Relaxed surfaces of YInTe2 (R-3m)

Miller indices refer to the conventional cell with roughly a = 4.4 Å, c = 24.3 Å. A slab's termination, or an adsorbate's site, needn't be the most stable one. Unless it was free, the lattice is the bulk crystal's, which may come from another functional.

A (0001) slab (4 In, 8 Te and 4 Y atoms), relaxed in r2SCAN:
16
Lattice="4.4156 0 0 0 7.648 0 0 0 31.451" pbc="T T F"
In 0 0.09 8.041
Te 0 2.556 9.938
Te 2.208 6.382 9.901
Y 2.208 1.29 11.668
Y 0 5.083 11.698
Te 2.208 3.841 13.455
Te 0 7.631 13.45
In 2.208 6.386 15.676
In 0 2.536 15.775
Te 2.208 1.291 18
Te 0 5.081 17.996
Y 2.208 3.839 19.753
Y 0 7.633 19.783
Te 2.208 6.367 21.513
Te 0 2.541 21.55
In 2.208 1.185 23.41

A (0001) slab (2 In, 4 Te and 2 Y atoms), relaxed in r2SCAN with the first 3 atoms held:
8
Lattice="4.4156 0 0 -2.2078 3.824 0 0 0 29.1804" pbc="T T F"
Y 2.208 1.275 11.688
Te 0 0 13.455
In 0 2.549 15.725
In 0 0 7.86
Te 0 2.549 9.789
Te 2.208 1.275 17.6
Y 0 0 19.578
Te 0 2.549 21.131
